Relaxed crystal structures

KTi2F6 (Fm-3m), relaxed in r2SCAN:
{"group": "Fm-3m", "cell": {"a": 8.106}, "sites": [["K", "4a", 0, 0, 0], ["Ti", "8c", 0.25, 0.25, 0.25], ["F", "24d", 0, 0.25, 0.25]]}

Li4ScTi3O8 (P-4m2), relaxed in r2SCAN:
{"group": "P-4m2", "cell": {"a": 4.086, "c": 8.684}, "sites": [["Sc", "1a", 0, 0, 0], ["Ti", "2g", 0, 0.5, 0.2669], ["Ti", "1c", 0.5, 0.5, 0.5], ["Li", "1b", 0.5, 0.5, 0], ["Li", "1d", 0, 0, 0.5], ["Li", "2g", 0, 0.5, 0.7382], ["O", "2e", 0, 0, 0.2496], ["O", "2f", 0.5, 0.5, 0.2583], ["O", "2g", 0, 0.5, 0.0279], ["O", "2g", 0, 0.5, 0.5021]]}
